Relaxed structures from a DFT study of an adlayer of C6H6 on Mo(110)

They can include metastable forms and reference structures, such as a clean host or a free molecule. Learned potentials proposed many of the starting structures, and made any amorphous part.

A slab (C6H6Mo64), relaxed in rev-vdW-DF2 with the first 32 atoms held:
76
Lattice="10.9074 0 0 -3.6358 10.2836 0 0 0 25" pbc="T T F"
Mo 0 0 6
Mo 2.727 0 6
Mo 5.454 0 6
Mo 8.181 0 6
Mo -0.909 2.571 6
Mo 1.818 2.571 6
Mo 4.545 2.571 6
Mo 7.272 2.571 6
Mo -1.818 5.142 6
Mo 0.909 5.142 6
Mo 3.636 5.142 6
Mo 6.363 5.142 6
Mo -2.727 7.713 6
Mo 0 7.713 6
Mo 2.727 7.713 6
Mo 5.454 7.713 6
Mo 0.909 1.285 8.226
Mo 3.636 1.285 8.226
Mo 6.363 1.285 8.226
Mo 9.089 1.285 8.226
Mo 0 3.856 8.226
Mo 2.727 3.856 8.226
Mo 5.454 3.856 8.226
Mo 8.181 3.856 8.226
Mo -0.909 6.427 8.226
Mo 1.818 6.427 8.226
Mo 4.545 6.427 8.226
Mo 7.272 6.427 8.226
Mo -1.818 8.998 8.226
Mo 0.909 8.998 8.226
Mo 3.636 8.998 8.226
Mo 6.363 8.998 8.226
Mo 0.009 0.008 10.451
Mo 5.454 0 10.453
Mo -0.909 2.571 10.459
Mo 1.819 2.57 10.473
Mo 4.55 2.571 10.473
Mo 7.272 2.569 10.453
Mo 0.908 5.142 10.459
Mo 3.631 5.13 10.45
Mo 6.347 5.142 10.459
Mo 9.072 5.154 10.471
Mo -2.732 7.727 10.459
Mo 0.002 7.713 10.453
Mo 2.739 7.704 10.47
Mo 5.46 7.708 10.451
Mo -0.907 10.279 10.473
Mo 4.557 10.276 10.47
Mo 0.906 1.297 12.595
Mo 3.644 1.28 12.606
Mo 6.371 1.275 12.607
Mo 9.089 1.305 12.592
Mo 5.467 3.837 12.599
Mo 8.199 3.831 12.591
Mo 0.008 3.851 12.612
Mo 2.715 3.855 12.595
Mo -0.88 6.419 12.591
Mo 1.798 6.421 12.591
Mo -1.794 8.992 12.599
Mo 0.922 8.994 12.607
Mo 3.575 9.041 12.617
Mo 4.566 6.42 12.676
Mo 7.302 6.406 12.744
Mo 6.378 8.98 12.674
C 4.754 8.205 14.614
C 5.768 5.962 14.878
C 7.098 6.548 14.934
C 4.593 6.777 14.871
C 7.207 7.998 14.876
H 3.867 8.832 14.871
C 6.046 8.833 14.87
H 5.671 4.924 15.216
H -2.754 8.437 15.213
H 3.667 6.402 15.311
H 6.09 9.83 15.312
H 7.896 5.983 15.419

A slab (C6H6Mo64), relaxed in rev-vdW-DF2 with the first 32 atoms held:
76
Lattice="10.9074 0 0 -3.6358 10.2836 0 0 0 25" pbc="T T F"
Mo 0 0 6
Mo 2.727 0 6
Mo 5.454 0 6
Mo 8.181 0 6
Mo -0.909 2.571 6
Mo 1.818 2.571 6
Mo 4.545 2.571 6
Mo 7.272 2.571 6
Mo -1.818 5.142 6
Mo 0.909 5.142 6
Mo 3.636 5.142 6
Mo 6.363 5.142 6
Mo -2.727 7.713 6
Mo 0 7.713 6
Mo 2.727 7.713 6
Mo 5.454 7.713 6
Mo 0.909 1.285 8.226
Mo 3.636 1.285 8.226
Mo 6.363 1.285 8.226
Mo 9.089 1.285 8.226
Mo 0 3.856 8.226
Mo 2.727 3.856 8.226
Mo 5.454 3.856 8.226
Mo 8.181 3.856 8.226
Mo -0.909 6.427 8.226
Mo 1.818 6.427 8.226
Mo 4.545 6.427 8.226
Mo 7.272 6.427 8.226
Mo -1.818 8.998 8.226
Mo 0.909 8.998 8.226
Mo 3.636 8.998 8.226
Mo 6.363 8.998 8.226
Mo 0.007 7.708 10.449
Mo 0.001 -0.001 10.453
Mo 5.464 0.008 10.45
Mo -0.903 2.57 10.473
Mo 1.819 2.568 10.453
Mo 4.545 2.571 10.458
Mo 7.273 2.57 10.473
Mo 0.894 5.141 10.457
Mo 6.363 5.141 10.458
Mo 9.085 5.13 10.45
Mo 3.619 5.154 10.47
Mo -2.715 7.704 10.47
Mo 2.723 7.727 10.457
Mo 5.456 7.712 10.453
Mo -0.897 10.276 10.47
Mo 4.547 10.279 10.473
Mo 0.917 1.274 12.608
Mo 3.635 1.304 12.593
Mo 6.36 1.296 12.595
Mo 9.099 1.279 12.606
Mo 0.014 3.836 12.599
Mo 2.746 3.829 12.59
Mo 5.463 3.85 12.612
Mo 8.169 3.855 12.595
Mo 4.576 6.418 12.591
Mo 7.253 6.42 12.592
Mo -1.879 9.039 12.617
Mo 3.659 8.992 12.598
Mo 6.376 8.993 12.608
Mo -0.886 6.419 12.673
Mo 1.85 6.405 12.739
Mo 0.925 8.978 12.672
C -0.696 8.191 14.61
C 0.323 5.95 14.861
C 1.652 6.541 14.924
C -0.854 6.764 14.867
C 1.758 7.992 14.867
H -1.584 8.817 14.866
C 0.595 8.824 14.866
H 0.231 4.91 15.197
H 2.704 8.431 15.205
H -1.776 6.387 15.314
H 0.635 9.819 15.314
H 2.45 5.98 15.414

A slab (C6H6Mo64), relaxed in rev-vdW-DF2 with the first 32 atoms held:
76
Lattice="10.9074 0 0 -3.6358 10.2836 0 0 0 25" pbc="T T F"
Mo 0 0 6
Mo 2.727 0 6
Mo 5.454 0 6
Mo 8.181 0 6
Mo -0.909 2.571 6
Mo 1.818 2.571 6
Mo 4.545 2.571 6
Mo 7.272 2.571 6
Mo -1.818 5.142 6
Mo 0.909 5.142 6
Mo 3.636 5.142 6
Mo 6.363 5.142 6
Mo -2.727 7.713 6
Mo 0 7.713 6
Mo 2.727 7.713 6
Mo 5.454 7.713 6
Mo 0.909 1.285 8.226
Mo 3.636 1.285 8.226
Mo 6.363 1.285 8.226
Mo 9.089 1.285 8.226
Mo 0 3.856 8.226
Mo 2.727 3.856 8.226
Mo 5.454 3.856 8.226
Mo 8.181 3.856 8.226
Mo -0.909 6.427 8.226
Mo 1.818 6.427 8.226
Mo 4.545 6.427 8.226
Mo 7.272 6.427 8.226
Mo -1.818 8.998 8.226
Mo 0.909 8.998 8.226
Mo 3.636 8.998 8.226
Mo 6.363 8.998 8.226
Mo 7.272 2.571 10.441
Mo 0 7.713 10.441
Mo 2.714 0.007 10.468
Mo 5.444 0.008 10.458
Mo 8.177 0.003 10.468
Mo -0.898 2.56 10.467
Mo 1.818 2.571 10.453
Mo 4.534 2.582 10.467
Mo -1.808 5.134 10.458
Mo 0.921 5.135 10.468
Mo 3.639 5.146 10.453
Mo 6.366 5.138 10.468
Mo -2.722 7.71 10.467
Mo 2.722 7.715 10.467
Mo 5.454 7.713 10.473
Mo 7.269 10.279 10.453
Mo 3.667 1.268 12.649
Mo 6.364 1.288 12.597
Mo 9.039 1.274 12.574
Mo -0.032 3.873 12.649
Mo 5.504 3.867 12.574
Mo 8.179 3.854 12.597
Mo -0.907 6.429 12.596
Mo 4.553 6.439 12.601
Mo 7.261 6.434 12.615
Mo 1.811 6.48 12.574
Mo -1.812 8.945 12.574
Mo 0.906 8.996 12.596
Mo 3.646 8.991 12.615
Mo 6.354 8.987 12.6
Mo 0.897 1.259 12.716
Mo 2.738 3.882 12.716
C 2.435 1.276 14.775
C 3.253 2.483 14.783
C 0.382 2.659 14.783
C 1.2 3.866 14.776
C 1.005 1.369 14.931
C 2.631 3.772 14.932
H 2.9 0.348 15.12
H 4.285 2.394 15.134
H -0.649 2.747 15.134
H 0.735 4.794 15.12
H 0.462 0.561 15.421
H 3.173 4.58 15.422

A slab (C6H6Mo64), relaxed in rev-vdW-DF2 with the first 32 atoms held:
76
Lattice="10.9074 0 0 -3.6358 10.2836 0 0 0 25" pbc="T T F"
Mo 0 0 6
Mo 2.727 0 6
Mo 5.454 0 6
Mo 8.181 0 6
Mo -0.909 2.571 6
Mo 1.818 2.571 6
Mo 4.545 2.571 6
Mo 7.272 2.571 6
Mo -1.818 5.142 6
Mo 0.909 5.142 6
Mo 3.636 5.142 6
Mo 6.363 5.142 6
Mo -2.727 7.713 6
Mo 0 7.713 6
Mo 2.727 7.713 6
Mo 5.454 7.713 6
Mo 0.909 1.285 8.226
Mo 3.636 1.285 8.226
Mo 6.363 1.285 8.226
Mo 9.089 1.285 8.226
Mo 0 3.856 8.226
Mo 2.727 3.856 8.226
Mo 5.454 3.856 8.226
Mo 8.181 3.856 8.226
Mo -0.909 6.427 8.226
Mo 1.818 6.427 8.226
Mo 4.545 6.427 8.226
Mo 7.272 6.427 8.226
Mo -1.818 8.998 8.226
Mo 0.909 8.998 8.226
Mo 3.636 8.998 8.226
Mo 6.363 8.998 8.226
Mo 0.904 5.129 10.45
Mo 2.733 7.708 10.45
Mo 2.728 -0.001 10.453
Mo 8.19 0.008 10.45
Mo -0.908 2.57 10.473
Mo 1.823 2.57 10.473
Mo 4.546 2.568 10.453
Mo 7.272 2.571 10.458
Mo -1.818 5.141 10.458
Mo 3.621 5.141 10.457
Mo 6.346 5.153 10.47
Mo -2.724 7.712 10.453
Mo 0.012 7.704 10.47
Mo 5.449 7.726 10.457
Mo -3.633 10.278 10.473
Mo 1.83 10.275 10.471
Mo 0.918 1.278 12.606
Mo 3.644 1.274 12.607
Mo 6.363 1.304 12.593
Mo 9.086 1.296 12.595
Mo 2.74 3.836 12.598
Mo 5.473 3.829 12.591
Mo 8.189 3.85 12.611
Mo -0.012 3.855 12.595
Mo -0.927 6.421 12.592
Mo 7.303 6.418 12.59
Mo -1.805 8.993 12.608
Mo 0.849 9.04 12.617
Mo 6.387 8.991 12.599
Mo 1.839 6.418 12.672
Mo 4.577 6.403 12.738
Mo 3.652 8.978 12.673
C 2.039 8.199 14.611
C 3.045 5.952 14.866
C 4.376 6.535 14.924
C 1.872 6.771 14.867
C 4.492 7.984 14.864
H 1.153 8.827 14.869
C 3.333 8.825 14.866
H 2.946 4.912 15.2
H 5.442 8.417 15.201
H 0.947 6.4 15.312
H 3.38 9.817 15.32
H 5.173 5.968 15.411

A slab (C6H6Mo64), relaxed in rev-vdW-DF2 with the first 32 atoms held:
76
Lattice="10.9074 0 0 -3.6358 10.2836 0 0 0 25" pbc="T T F"
Mo 0 0 6
Mo 2.727 0 6
Mo 5.454 0 6
Mo 8.181 0 6
Mo -0.909 2.571 6
Mo 1.818 2.571 6
Mo 4.545 2.571 6
Mo 7.272 2.571 6
Mo -1.818 5.142 6
Mo 0.909 5.142 6
Mo 3.636 5.142 6
Mo 6.363 5.142 6
Mo -2.727 7.713 6
Mo 0 7.713 6
Mo 2.727 7.713 6
Mo 5.454 7.713 6
Mo 0.909 1.285 8.226
Mo 3.636 1.285 8.226
Mo 6.363 1.285 8.226
Mo 9.089 1.285 8.226
Mo 0 3.856 8.226
Mo 2.727 3.856 8.226
Mo 5.454 3.856 8.226
Mo 8.181 3.856 8.226
Mo -0.909 6.427 8.226
Mo 1.818 6.427 8.226
Mo 4.545 6.427 8.226
Mo 7.272 6.427 8.226
Mo -1.818 8.998 8.226
Mo 0.909 8.998 8.226
Mo 3.636 8.998 8.226
Mo 6.363 8.998 8.226
Mo 5.463 0.023 10.437
Mo 5.443 7.717 10.449
Mo 8.171 7.69 10.437
Mo 4.556 10.279 10.449
Mo 2.752 0.001 10.469
Mo -0.894 2.565 10.468
Mo 1.82 2.571 10.468
Mo 4.541 2.592 10.458
Mo 7.28 2.573 10.47
Mo 0.907 5.141 10.468
Mo 3.621 5.148 10.467
Mo 6.354 5.139 10.47
Mo 9.093 5.12 10.459
Mo -0.026 7.712 10.469
Mo 2.701 7.723 10.477
Mo -3.61 10.274 10.477
Mo 0.889 1.278 12.635
Mo 3.643 1.319 12.6
Mo 6.414 1.301 12.559
Mo 9.108 1.278 12.609
Mo 0.011 3.849 12.614
Mo 2.716 3.863 12.614
Mo 5.445 3.859 12.602
Mo 8.19 3.854 12.603
Mo -0.917 6.394 12.599
Mo 1.838 6.436 12.636
Mo 4.527 6.435 12.609
Mo 7.22 6.413 12.56
Mo 3.669 9.013 12.604
Mo 6.33 8.984 12.604
Mo -1.879 8.958 12.714
Mo 0.971 9.039 12.712
C 3.751 0.014 14.627
C -1.013 7.698 14.626
C 0.458 7.852 14.74
C -1.355 10.142 14.747
H 4.158 0.997 14.938
H -1.42 6.714 14.934
C -1.878 8.826 14.934
C 0.981 9.169 14.932
H 1.708 0.707 15.147
H 1.03 7.002 15.14
H -2.85 8.668 15.4
H 1.952 9.326 15.401

A slab (C12H12Mo64), relaxed in rev-vdW-DF2 with the first 32 atoms held:
88
Lattice="10.9074 0 0 -3.6358 10.2836 0 0 0 25" pbc="T T F"
Mo 0 0 6
Mo 2.727 0 6
Mo 5.454 0 6
Mo 8.181 0 6
Mo -0.909 2.571 6
Mo 1.818 2.571 6
Mo 4.545 2.571 6
Mo 7.272 2.571 6
Mo -1.818 5.142 6
Mo 0.909 5.142 6
Mo 3.636 5.142 6
Mo 6.363 5.142 6
Mo -2.727 7.713 6
Mo 0 7.713 6
Mo 2.727 7.713 6
Mo 5.454 7.713 6
Mo 0.909 1.285 8.226
Mo 3.636 1.285 8.226
Mo 6.363 1.285 8.226
Mo 9.089 1.285 8.226
Mo 0 3.856 8.226
Mo 2.727 3.856 8.226
Mo 5.454 3.856 8.226
Mo 8.181 3.856 8.226
Mo -0.909 6.427 8.226
Mo 1.818 6.427 8.226
Mo 4.545 6.427 8.226
Mo 7.272 6.427 8.226
Mo -1.818 8.998 8.226
Mo 0.909 8.998 8.226
Mo 3.636 8.998 8.226
Mo 6.363 8.998 8.226
Mo 0.008 0.005 10.446
Mo 5.444 0.007 10.444
Mo 1.823 2.568 10.45
Mo 7.273 2.57 10.435
Mo 3.634 5.132 10.446
Mo 0.001 7.712 10.435
Mo 2.712 0 10.476
Mo -0.894 2.558 10.464
Mo 4.539 2.586 10.476
Mo 0.925 5.131 10.465
Mo 6.347 5.142 10.465
Mo 9.082 5.147 10.467
Mo -2.732 7.728 10.465
Mo 2.736 7.702 10.473
Mo 5.459 7.709 10.453
Mo 4.558 10.278 10.474
Mo 3.671 1.264 12.648
Mo 6.376 1.274 12.602
Mo 9.042 1.295 12.573
Mo 5.519 3.846 12.58
Mo 8.199 3.834 12.583
Mo -0.881 6.417 12.583
Mo 1.794 6.471 12.573
Mo -1.786 8.939 12.579
Mo 0.924 8.991 12.602
Mo 3.576 9.042 12.62
Mo 0.9 1.266 12.711
Mo -0.016 3.865 12.666
Mo 2.736 3.875 12.712
Mo 4.567 6.426 12.673
Mo 6.37 8.977 12.676
Mo 7.291 6.414 12.77
C 4.748 8.223 14.592
C 2.454 1.253 14.775
C 3.279 2.451 14.778
C 0.407 2.654 14.781
C 1.235 3.856 14.777
H 3.862 8.855 14.847
C 1.023 1.355 14.92
C 2.668 3.749 14.921
C 5.745 5.976 14.872
C 7.079 6.559 14.944
C 4.572 6.799 14.861
C 7.196 8.01 14.872
C 6.036 8.852 14.863
H 2.915 0.323 15.121
H 4.311 2.353 15.127
H -0.62 2.748 15.145
H 0.779 4.783 15.138
H 5.651 4.939 15.219
H -2.76 8.436 15.216
H 3.647 6.463 15.331
H 6.055 9.836 15.334
H 0.49 0.567 15.45
H 7.869 5.996 15.445
H 3.211 4.531 15.451

A slab (C12H12Mo64), relaxed in rev-vdW-DF2 with the first 32 atoms held:
88
Lattice="10.9074 0 0 -3.6358 10.2836 0 0 0 25" pbc="T T F"
Mo 0 0 6
Mo 2.727 0 6
Mo 5.454 0 6
Mo 8.181 0 6
Mo -0.909 2.571 6
Mo 1.818 2.571 6
Mo 4.545 2.571 6
Mo 7.272 2.571 6
Mo -1.818 5.142 6
Mo 0.909 5.142 6
Mo 3.636 5.142 6
Mo 6.363 5.142 6
Mo -2.727 7.713 6
Mo 0 7.713 6
Mo 2.727 7.713 6
Mo 5.454 7.713 6
Mo 0.909 1.285 8.226
Mo 3.636 1.285 8.226
Mo 6.363 1.285 8.226
Mo 9.089 1.285 8.226
Mo 0 3.856 8.226
Mo 2.727 3.856 8.226
Mo 5.454 3.856 8.226
Mo 8.181 3.856 8.226
Mo -0.909 6.427 8.226
Mo 1.818 6.427 8.226
Mo 4.545 6.427 8.226
Mo 7.272 6.427 8.226
Mo -1.818 8.998 8.226
Mo 0.909 8.998 8.226
Mo 3.636 8.998 8.226
Mo 6.363 8.998 8.226
Mo 0 0 10.441
Mo 5.454 0 10.444
Mo 7.271 2.57 10.447
Mo 3.636 5.142 10.442
Mo 0.001 7.714 10.447
Mo 2.713 0.004 10.48
Mo -0.901 2.554 10.452
Mo 1.816 2.572 10.452
Mo 4.536 2.583 10.481
Mo -1.818 5.142 10.475
Mo 0.929 5.14 10.453
Mo 6.343 5.144 10.453
Mo 2.736 7.701 10.481
Mo 5.456 7.711 10.452
Mo 8.172 7.73 10.453
Mo 4.559 10.279 10.48
Mo 3.701 1.24 12.624
Mo 6.355 1.275 12.613
Mo 9.063 1.312 12.594
Mo 5.487 3.84 12.594
Mo 8.168 3.839 12.571
Mo -0.897 6.445 12.571
Mo 1.784 6.444 12.594
Mo -1.792 8.972 12.594
Mo 0.916 9.008 12.613
Mo 3.571 9.044 12.625
Mo 0.892 1.309 12.669
Mo 2.698 3.863 12.674
Mo 4.574 6.421 12.674
Mo 6.38 8.975 12.67
Mo -0.023 3.872 12.751
Mo 7.294 6.412 12.751
C 2.51 2.086 14.606
C 4.762 8.2 14.606
C 1.218 1.45 14.861
H 3.398 1.461 14.868
C 0.054 2.285 14.857
C 2.671 3.515 14.865
C 0.16 3.737 14.927
C 1.491 4.327 14.86
C 5.782 5.958 14.86
C 7.112 6.549 14.927
C 4.601 6.769 14.865
C 7.217 8.001 14.857
H 3.873 8.823 14.868
C 6.053 8.835 14.863
H 10.012 1.855 15.198
H 5.699 4.918 15.202
H 1.574 5.367 15.201
H -2.74 8.431 15.198
H 1.185 0.467 15.336
H 3.584 3.879 15.342
H 3.689 6.406 15.342
H 6.087 9.819 15.335
H -0.633 4.295 15.431
H 7.906 5.992 15.431

A slab (C12H12Mo64), relaxed in rev-vdW-DF2 with the first 32 atoms held:
88
Lattice="10.9074 0 0 -3.6358 10.2836 0 0 0 25" pbc="T T F"
Mo 0 0 6
Mo 2.727 0 6
Mo 5.454 0 6
Mo 8.181 0 6
Mo -0.909 2.571 6
Mo 1.818 2.571 6
Mo 4.545 2.571 6
Mo 7.272 2.571 6
Mo -1.818 5.142 6
Mo 0.909 5.142 6
Mo 3.636 5.142 6
Mo 6.363 5.142 6
Mo -2.727 7.713 6
Mo 0 7.713 6
Mo 2.727 7.713 6
Mo 5.454 7.713 6
Mo 0.909 1.285 8.226
Mo 3.636 1.285 8.226
Mo 6.363 1.285 8.226
Mo 9.089 1.285 8.226
Mo 0 3.856 8.226
Mo 2.727 3.856 8.226
Mo 5.454 3.856 8.226
Mo 8.181 3.856 8.226
Mo -0.909 6.427 8.226
Mo 1.818 6.427 8.226
Mo 4.545 6.427 8.226
Mo 7.272 6.427 8.226
Mo -1.818 8.998 8.226
Mo 0.909 8.998 8.226
Mo 3.636 8.998 8.226
Mo 6.363 8.998 8.226
Mo 1.821 2.569 10.444
Mo -1.812 5.138 10.44
Mo 5.457 7.711 10.444
Mo 1.824 10.281 10.44
Mo 10.891 0.012 10.46
Mo -0.911 2.589 10.467
Mo 4.561 2.559 10.467
Mo 7.281 2.565 10.453
Mo 0.891 5.138 10.468
Mo 6.379 5.132 10.466
Mo 3.62 5.154 10.46
Mo -2.71 7.7 10.467
Mo 0.01 7.706 10.453
Mo 2.726 7.731 10.468
Mo -0.893 10.273 10.466
Mo 4.527 10.28 10.467
Mo 0.947 1.267 12.592
Mo 3.618 1.297 12.592
Mo 0.041 3.828 12.599
Mo 2.758 3.828 12.591
Mo 5.4 3.893 12.623
Mo 4.583 6.408 12.593
Mo 7.254 6.439 12.592
Mo -1.871 9.034 12.623
Mo 3.675 8.97 12.598
Mo 6.394 8.97 12.591
Mo 6.383 1.285 12.676
Mo 9.123 1.262 12.745
Mo 8.191 3.844 12.669
Mo -0.89 6.427 12.677
Mo 1.852 6.404 12.744
Mo 0.919 8.986 12.669
C 6.57 3.059 14.598
C -0.702 8.199 14.598
C 7.603 0.831 14.872
C 8.925 1.428 14.929
C 6.415 1.631 14.868
C 9.021 2.877 14.868
H 5.677 3.679 14.856
C 7.854 3.705 14.864
C 0.333 5.971 14.87
C 1.655 6.569 14.928
C -0.856 6.771 14.868
C 1.75 8.018 14.867
H -1.594 8.819 14.858
C 0.583 8.845 14.863
H -0.943 3.305 15.221
H 0.265 4.938 15.221
H 2.693 8.446 15.22
H 3.898 10.081 15.223
H 7.872 4.687 15.338
H 0.6 9.827 15.338
H 9.731 0.871 15.412
H 5.507 1.269 15.351
H 2.46 6.012 15.411
H -1.763 6.408 15.352

A slab (C12H12Mo64), relaxed in rev-vdW-DF2 with the first 32 atoms held:
88
Lattice="10.9074 0 0 -3.6358 10.2836 0 0 0 25" pbc="T T F"
Mo 0 0 6
Mo 2.727 0 6
Mo 5.454 0 6
Mo 8.181 0 6
Mo -0.909 2.571 6
Mo 1.818 2.571 6
Mo 4.545 2.571 6
Mo 7.272 2.571 6
Mo -1.818 5.142 6
Mo 0.909 5.142 6
Mo 3.636 5.142 6
Mo 6.363 5.142 6
Mo -2.727 7.713 6
Mo 0 7.713 6
Mo 2.727 7.713 6
Mo 5.454 7.713 6
Mo 0.909 1.285 8.226
Mo 3.636 1.285 8.226
Mo 6.363 1.285 8.226
Mo 9.089 1.285 8.226
Mo 0 3.856 8.226
Mo 2.727 3.856 8.226
Mo 5.454 3.856 8.226
Mo 8.181 3.856 8.226
Mo -0.909 6.427 8.226
Mo 1.818 6.427 8.226
Mo 4.545 6.427 8.226
Mo 7.272 6.427 8.226
Mo -1.818 8.998 8.226
Mo 0.909 8.998 8.226
Mo 3.636 8.998 8.226
Mo 6.363 8.998 8.226
Mo 2.727 0.001 10.441
Mo -0.908 2.573 10.447
Mo 0.909 5.142 10.444
Mo 6.363 5.143 10.442
Mo 2.726 7.712 10.447
Mo 5.435 0.003 10.453
Mo 8.181 0.001 10.475
Mo 1.827 2.56 10.48
Mo 4.547 2.57 10.452
Mo 7.264 2.589 10.453
Mo 3.65 5.138 10.48
Mo 9.076 5.147 10.48
Mo -2.728 7.715 10.452
Mo -0.008 7.725 10.48
Mo 5.463 7.696 10.453
Mo -3.616 10.282 10.453
Mo 0.876 1.303 12.594
Mo 9.103 1.304 12.571
Mo 8.208 3.831 12.594
Mo 0.008 3.868 12.613
Mo 2.663 3.903 12.625
Mo -0.844 6.382 12.625
Mo 1.811 6.418 12.613
Mo 4.519 6.455 12.594
Mo 0.944 8.982 12.594
Mo 3.624 8.982 12.572
Mo 3.666 1.28 12.672
Mo 5.472 3.834 12.671
Mo 7.257 6.453 12.672
Mo -1.845 9.008 12.671
Mo 6.386 1.272 12.752
Mo 6.342 9.015 12.752
C 3.856 3.06 14.605
C -2.038 7.224 14.604
C 4.871 0.816 14.857
C 6.202 1.404 14.927
C 3.691 1.63 14.863
C 6.311 2.855 14.857
H 2.969 3.686 14.866
C 5.149 3.694 14.862
H -1.152 6.596 14.866
C 7.576 6.593 14.863
C 6.416 7.434 14.857
C -1.87 8.654 14.861
C 6.528 8.886 14.927
C -3.047 9.471 14.858
H 0.676 0.226 15.199
H 7.262 3.283 15.198
H 5.464 7.008 15.198
H 1.149 10.06 15.198
H 2.779 1.269 15.34
H 5.183 4.675 15.34
H 7.539 5.612 15.341
H -0.956 9.012 15.34
H 6.993 0.845 15.432
H 5.738 9.446 15.432

A slab (C18H18Mo64), relaxed in rev-vdW-DF2 with the first 32 atoms held:
100
Lattice="10.9074 0 0 -3.6358 10.2836 0 0 0 25" pbc="T T F"
Mo 0 0 6
Mo 2.727 0 6
Mo 5.454 0 6
Mo 8.181 0 6
Mo -0.909 2.571 6
Mo 1.818 2.571 6
Mo 4.545 2.571 6
Mo 7.272 2.571 6
Mo -1.818 5.142 6
Mo 0.909 5.142 6
Mo 3.636 5.142 6
Mo 6.363 5.142 6
Mo -2.727 7.713 6
Mo 0 7.713 6
Mo 2.727 7.713 6
Mo 5.454 7.713 6
Mo 0.909 1.285 8.226
Mo 3.636 1.285 8.226
Mo 6.363 1.285 8.226
Mo 9.089 1.285 8.226
Mo 0 3.856 8.226
Mo 2.727 3.856 8.226
Mo 5.454 3.856 8.226
Mo 8.181 3.856 8.226
Mo -0.909 6.427 8.226
Mo 1.818 6.427 8.226
Mo 4.545 6.427 8.226
Mo 7.272 6.427 8.226
Mo -1.818 8.998 8.226
Mo 0.909 8.998 8.226
Mo 3.636 8.998 8.226
Mo 6.363 8.998 8.226
Mo -0.901 2.58 10.444
Mo 7.291 2.572 10.433
Mo 3.645 5.136 10.433
Mo 6.372 5.12 10.431
Mo -0.01 7.734 10.431
Mo 2.717 7.718 10.433
Mo -0.929 10.282 10.432
Mo 7.264 10.274 10.443
Mo 5.441 0.003 10.497
Mo 8.193 0.015 10.465
Mo 1.805 2.554 10.465
Mo 4.557 2.567 10.497
Mo 0.902 5.144 10.49
Mo 9.083 5.13 10.507
Mo -2.722 7.723 10.507
Mo 5.459 7.71 10.49
Mo 4.535 6.383 12.547
Mo 1.826 6.47 12.547
Mo 0.949 1.306 12.607
Mo 9.05 1.262 12.606
Mo 5.464 3.815 12.587
Mo 8.197 3.906 12.61
Mo -1.836 8.947 12.61
Mo 0.896 9.039 12.587
Mo 0.044 3.802 12.721
Mo 2.755 3.945 12.674
Mo 7.155 6.388 12.739
Mo -0.794 6.464 12.74
Mo 3.606 8.909 12.675
Mo 6.317 9.051 12.723
Mo 3.579 1.271 12.764
Mo 6.419 1.298 12.764
C 9.041 0.141 14.719
C 8.038 1.236 14.72
C 1.965 1.334 14.72
C 0.958 2.426 14.719
C 3.811 3.014 14.731
C 7.896 5.177 14.689
C -1.538 7.671 14.688
C 2.55 9.846 14.735
C 1.459 3.803 14.76
C -1.536 5.175 14.755
C 7.893 7.672 14.754
C 4.9 9.049 14.76
C 6.602 0.956 14.894
C 3.4 1.619 14.893
C 2.866 4.078 14.894
C -0.835 6.42 14.943
C 7.192 6.428 14.942
C 3.492 8.779 14.895
H 4.854 3.254 14.999
H 1.507 9.61 15.004
H 7.39 4.289 15.093
H -1.034 8.559 15.094
H 1.629 0.417 15.218
H 8.376 2.153 15.216
H -1.086 4.283 15.202
H 0.821 4.573 15.191
H 5.534 8.277 15.195
H 7.444 8.565 15.199
H 9.942 0.345 15.31
H 0.057 2.22 15.31
H 3.196 5.038 15.294
H 3.159 7.821 15.296
H 0.106 6.443 15.495
H 6.25 6.405 15.493
H 3.972 0.986 15.578
H 6.032 1.593 15.578
